Relaxed point defects in AgMgInSe3 (Cm)

Each is one defect in a periodic cell, named by the atoms that it adds and removes. Nearby atoms may have rearranged, and its site needn't be the most stable one. Unless it was free, the lattice is the bulk crystal's, which may come from another functional.

In in place of one Mg atom (Ag16In17Mg15Se48, charge +1), relaxed in r2SCAN+rVV10:
96
Lattice="5.1926 8.4606 -10.9121 -5.1926 8.4606 10.9121 11.5097 8.4606 5.411" pbc="T T T"
Se 8.401 10.586 -7.776
In 5.791 10.568 -7.352
Se 5.25 8.456 -5.882
Se 5.259 12.693 -5.901
Se 12.302 14.803 -5.926
Ag 2.613 8.459 -5.457
Ag 2.627 12.689 -5.462
Se 8.976 12.7 -4.096
Mg 6.495 8.455 -3.596
Mg 6.498 12.679 -3.617
Mg 13.538 14.801 -3.644
Se 12.864 12.688 -2.375
Se 5.814 14.804 -2.36
Se 12.871 16.917 -2.379
Se 5.808 6.337 -2.35
Se 5.809 10.574 -2.349
In 3.259 6.356 -1.911
In 3.26 10.555 -1.911
In 10.315 12.681 -1.933
In 3.272 14.744 -1.939
In 10.32 16.917 -1.938
Se 9.702 10.572 -0.472
Se 9.717 14.804 -0.474
Se 2.612 16.914 -0.489
Se 9.717 19.031 -0.473
Se 2.646 4.234 -0.447
Se 2.65 8.456 -0.439
Se 2.647 12.676 -0.447
Ag 7.101 14.76 -0.055
Ag 0.019 4.237 -0.012
Ag 0.025 8.457 -0.009
Ag 7.076 10.571 -0.023
Ag 0.02 12.676 -0.012
Se 13.436 14.799 1.336
Se 6.438 16.915 1.341
Se 13.435 19.038 1.338
Se 6.375 8.457 1.361
Se 6.383 12.691 1.366
Mg 3.909 4.25 1.81
Mg 3.896 8.454 1.839
Mg 10.94 10.572 1.807
Mg 3.909 12.658 1.81
Mg 10.955 14.795 1.807
In 3.906 16.913 1.806
Mg 10.954 19.039 1.808
Se 3.213 6.333 3.104
Se 10.262 8.455 3.068
Se 3.212 10.575 3.103
Se 10.272 12.685 3.074
Se 3.21 14.782 3.139
Se 10.266 16.916 3.065
Se 10.272 21.148 3.075
In 0.661 6.348 3.535
In 7.712 8.456 3.523
In 0.66 10.564 3.536
In 7.728 12.674 3.525
In 7.728 21.161 3.525
In 0.598 14.804 3.562
In 7.744 16.917 3.591
Se 0.055 8.455 5.004
Se 7.109 10.571 4.986
Se 0.066 12.679 5.013
Se 7.109 14.792 4.989
Se 7.107 19.042 4.988
Ag 4.484 6.35 5.427
Ag -2.571 8.458 5.436
Ag 11.482 8.456 5.404
Ag 4.483 10.564 5.425
Ag -2.567 12.683 5.452
Ag 4.502 14.796 5.478
Ag 4.498 19.036 5.474
Se 3.781 8.457 6.817
Se 10.833 10.58 6.784
Se 3.782 12.672 6.817
Se 10.83 14.805 6.788
Se 3.778 16.917 6.823
Se 10.83 19.03 6.789
Se 10.834 23.254 6.785
Mg 1.302 8.455 7.276
Mg 8.345 10.572 7.267
Mg 1.305 12.691 7.297
Mg 8.353 14.799 7.277
Mg 8.352 19.034 7.276
Se 7.671 12.685 8.536
Se 7.666 16.917 8.527
Se 0.622 10.566 8.554
In -1.92 10.626 8.975
In 5.122 12.692 8.981
In 5.12 16.917 8.986
Se 4.508 14.802 10.441
Ag 1.908 10.612 10.859
Ag 1.882 14.805 10.887
Se 8.234 14.81 12.243
Se 8.234 19.023 12.245
Se 1.191 12.684 12.277
Mg 5.748 14.8 12.718

Mg in place of one In atom (Ag16In15Mg17Se48, charge -1), relaxed in r2SCAN+rVV10:
96
Lattice="5.1926 8.4606 -10.9121 -5.1926 8.4606 10.9121 11.5097 8.4606 5.411" pbc="T T T"
Se 8.415 10.563 -7.834
In 5.872 10.571 -7.387
Se 5.254 8.459 -5.919
Se 5.264 12.686 -5.919
Se 12.314 14.804 -5.943
Ag 2.622 8.46 -5.471
Ag 9.683 14.799 -5.49
Se 8.976 12.676 -4.108
Mg 13.541 14.803 -3.658
Mg 6.496 8.458 -3.635
Mg 6.497 12.689 -3.632
Se 5.808 6.346 -2.368
Se 5.808 10.572 -2.369
Se 12.874 12.69 -2.382
Se 5.819 14.799 -2.365
Se 12.862 16.92 -2.392
In 3.254 6.347 -1.922
In 3.254 10.571 -1.922
In 10.32 12.701 -1.946
In 3.271 14.807 -1.922
In 10.309 16.921 -1.926
Se 2.66 4.228 -0.456
Se 2.65 8.459 -0.454
Se 9.716 10.575 -0.491
Se 2.66 12.69 -0.457
Se 9.707 14.802 -0.476
Se 2.642 16.919 -0.467
Se 9.705 19.039 -0.474
Ag 0.021 4.24 -0.026
Ag 7.083 10.579 -0.039
Ag 0.021 12.681 -0.026
Ag 7.069 14.857 -0.001
Ag 7.066 18.985 0.008
Se 6.381 8.461 1.35
Se 13.434 14.799 1.324
Se 13.432 19.042 1.324
Se 6.397 12.687 1.352
Se 6.397 16.918 1.417
Mg 3.918 4.22 1.823
Mg 3.9 8.458 1.82
Mg 10.948 10.583 1.799
Mg 3.919 12.695 1.821
Mg 10.943 14.85 1.828
Mg 3.953 16.916 1.788
Mg 10.942 18.99 1.829
Se 10.213 16.92 3.044
Se 3.22 6.34 3.086
Se 10.269 8.459 3.055
Se 3.22 10.576 3.085
Se 10.266 12.694 3.053
Se 3.222 14.811 3.081
Se 10.265 21.145 3.054
In 0.666 6.344 3.529
In 7.718 8.46 3.517
In 0.666 10.575 3.528
In 7.711 12.743 3.54
In 0.679 14.806 3.528
Mg 7.724 16.92 3.527
In 7.71 21.099 3.542
Se 0.072 8.46 5.002
Se 7.122 10.578 4.968
Se 0.072 12.692 4.995
Se 7.136 14.835 4.966
Se 7.135 19.005 4.965
Ag 11.498 16.921 5.325
Ag -2.555 4.229 5.442
Ag -2.564 8.46 5.434
Ag 4.49 10.582 5.421
Ag -2.556 12.689 5.444
Ag 4.525 14.811 5.403
Ag 4.524 19.027 5.4
Se 3.79 8.46 6.811
Se 10.834 10.579 6.781
Se 3.783 12.702 6.806
Se 10.836 14.818 6.782
Se 3.782 16.919 6.802
Se 10.837 19.023 6.782
Se 10.834 23.26 6.784
Mg 8.335 14.794 7.22
Mg 8.335 19.044 7.219
Mg 1.308 8.46 7.29
Mg 8.349 10.576 7.252
Mg 1.304 12.688 7.283
Se 7.68 12.688 8.53
Se 7.683 16.92 8.514
Se 0.628 10.578 8.551
In -1.921 10.572 8.993
In 5.127 12.678 8.968
In 5.133 16.92 8.958
Se 4.523 14.806 10.422
Ag -5.172 8.459 10.894
Ag 1.89 14.805 10.875
Se 8.242 14.806 12.24
Se 8.243 19.033 12.242
Se 1.204 12.696 12.266
Mg 5.755 14.795 12.711

One Ag vacancy (Ag15In16Mg16Se48, charge -1), relaxed in r2SCAN+rVV10:
95
Lattice="5.1926 8.4606 -10.9121 -5.1926 8.4606 10.9121 11.5097 8.4606 5.411" pbc="T T T"
Se 8.384 10.568 -7.813
In 5.801 10.559 -7.444
Se 5.259 8.464 -5.899
Se 5.247 12.675 -5.93
Se 12.294 14.819 -5.923
Ag 2.628 8.462 -5.466
Ag 2.616 12.686 -5.463
Ag 9.667 14.805 -5.477
Se 8.962 12.688 -4.078
Mg 13.631 14.822 -3.676
Mg 6.472 8.462 -3.624
Mg 6.467 12.692 -3.632
Se 12.877 12.711 -2.4
Se 5.776 14.807 -2.363
Se 12.864 16.922 -2.389
Se 5.794 6.345 -2.349
Se 5.794 10.58 -2.349
In 3.24 6.324 -1.889
In 3.24 10.602 -1.889
In 10.326 12.695 -1.926
In 3.219 14.869 -1.874
In 10.324 16.922 -1.927
Se 9.724 10.576 -0.456
Se 9.7 14.806 -0.462
Se 9.699 19.039 -0.463
Se 2.607 4.214 -0.442
Se 2.646 8.463 -0.439
Se 2.61 12.713 -0.442
Se 2.477 16.924 -0.438
Ag 0.002 8.465 0.008
Ag 7.085 10.571 -0.026
Ag 7.059 14.808 -0.035
Se 13.419 14.815 1.349
Se 13.419 19.031 1.349
Se 6.391 8.461 1.38
Se 6.369 12.689 1.364
Se 6.338 16.923 1.352
Mg 3.876 4.214 1.826
Mg 3.904 8.462 1.841
Mg 3.877 12.712 1.827
Mg 10.936 14.79 1.829
Mg 3.825 16.924 1.768
Mg 10.936 19.05 1.828
Mg 10.939 10.507 1.867
Se 3.209 6.341 3.098
Se 3.209 10.584 3.097
Se 10.267 12.674 3.096
Se 3.191 14.819 3.099
Se 10.239 16.92 3.076
Se 10.267 21.166 3.096
Se 10.341 8.459 3.247
In 0.654 6.338 3.538
In 7.798 8.46 3.514
In 0.654 10.59 3.538
In 7.716 12.669 3.529
In 0.608 14.83 3.468
In 7.681 16.922 3.515
In 7.716 21.174 3.529
Se 0.053 8.464 4.995
Se 7.102 10.564 4.989
Se 0.054 12.713 4.982
Se 7.099 14.8 4.98
Se 7.099 19.043 4.98
Ag 4.475 10.579 5.435
Ag -2.576 12.7 5.449
Ag 4.461 14.809 5.42
Ag 4.46 19.037 5.421
Ag -2.583 8.462 5.455
Ag 11.456 12.524 5.508
Ag 11.461 21.327 5.505
Se 10.884 10.296 6.698
Se 10.883 23.551 6.698
Se 3.768 8.462 6.832
Se 3.769 12.696 6.833
Se 10.842 14.771 6.771
Se 3.77 16.922 6.829
Se 10.843 19.08 6.771
Mg 8.44 10.561 7.236
Mg 1.28 8.463 7.294
Mg 1.275 12.694 7.28
Mg 8.357 14.799 7.256
Mg 8.358 19.045 7.256
Se 0.582 10.58 8.549
Se 7.685 12.672 8.512
Se 7.672 16.922 8.517
In -1.975 10.519 9.037
In 5.134 12.688 8.985
In 5.119 16.922 8.985
Se 4.532 14.806 10.455
Ag 1.866 10.578 10.877
Ag 1.893 14.812 10.885
Se 1.176 12.696 12.277
Se 8.231 14.797 12.254
Se 8.231 19.049 12.253
Mg 5.747 14.872 12.778
